Relaxed structures: P-4m2 InGaP2(112) [zincblende (110)] on P63/mmc MoSe2(0001)

2 cells of InGaP2(112) on 10 of MoSe2(0001), with [1-10] along [1-100]; the film is strained by +3.1% and +1.7% in the plane and −1.2% along its normal. The learned potential PET-MAD placed the film on the substrate, for up to three pairs of terminations. DFT then relaxed up to 6 Å on each side of the interface, with the rest of the substrate held and the rest of the film rigid, and the same atoms of each slab alone.

The strained slab of P-4m2 InGaP2(112) [zincblende (110)] alone (22 Ga, 22 In and 44 P atoms), relaxed in r2SCAN+rVV10:
88
Lattice="0 5.733 0 -16.5498 0 0 0 0 33.6" pbc="T T F"
P -14.48 3.315 6.662
P -6.205 3.316 6.661
P -10.599 3.09 6.798
P -2.324 3.09 6.798
In -8.444 4.338 7.287
In -0.169 4.338 7.287
Ga -12.5 4.349 7.388
Ga -4.225 4.35 7.388
P -12.448 0.48 8.812
P -4.173 0.481 8.812
In -14.615 1.862 8.768
Ga -10.475 1.883 8.846
In -6.34 1.862 8.768
Ga -2.2 1.884 8.846
P -8.507 0.483 8.962
P -0.233 0.483 8.962
P -10.406 3.332 10.78
P -2.131 3.332 10.781
P -14.735 3.3 10.907
P -6.46 3.3 10.907
In -12.583 4.705 10.884
Ga -8.422 4.742 10.878
In -4.309 4.705 10.884
Ga -0.147 4.742 10.878
P -8.357 0.467 12.765
P -0.082 0.467 12.765
Ga -14.659 1.889 12.838
In -10.516 1.856 12.843
Ga -6.384 1.889 12.838
In -2.241 1.856 12.843
P -12.682 0.476 12.916
P -4.408 0.476 12.916
P -14.59 3.334 14.746
P -6.315 3.334 14.746
In -8.474 4.722 14.824
In -0.199 4.722 14.824
Ga -12.617 4.756 14.819
Ga -4.342 4.756 14.819
P -10.641 3.343 14.896
P -2.366 3.343 14.896
P -12.548 0.467 16.726
P -4.273 0.467 16.726
In -14.707 1.856 16.805
Ga -10.575 1.889 16.799
In -6.432 1.856 16.805
Ga -2.3 1.889 16.799
P -8.599 0.476 16.877
P -0.324 0.476 16.877
P -10.507 3.334 18.707
P -2.232 3.334 18.707
In -12.665 4.722 18.785
In -4.391 4.722 18.785
Ga -8.534 4.756 18.78
Ga -0.259 4.756 18.78
P -14.832 3.343 18.858
P -6.557 3.343 18.858
P -8.465 0.467 20.688
P -0.19 0.467 20.688
P -12.791 0.476 20.838
P -4.516 0.476 20.838
Ga -14.767 1.889 20.761
In -10.624 1.856 20.766
Ga -6.492 1.889 20.761
In -2.349 1.856 20.766
P -14.688 3.297 22.689
P -6.413 3.297 22.689
Ga -12.725 4.743 22.719
In -8.56 4.704 22.715
Ga -4.45 4.743 22.719
In -0.286 4.704 22.715
P -10.737 3.329 22.827
P -2.462 3.329 22.827
P -12.642 0.484 24.638
P -4.367 0.484 24.638
P -8.695 0.469 24.79
P -0.421 0.469 24.79
In -14.811 1.854 24.82
Ga -10.663 1.876 24.757
In -6.536 1.854 24.82
Ga -2.389 1.876 24.757
Ga -8.652 4.353 26.238
Ga -0.378 4.353 26.238
In -12.707 4.349 26.311
In -4.432 4.349 26.311
P -10.557 3.093 26.81
P -2.282 3.093 26.81
P -14.94 3.305 26.936
P -6.665 3.305 26.936
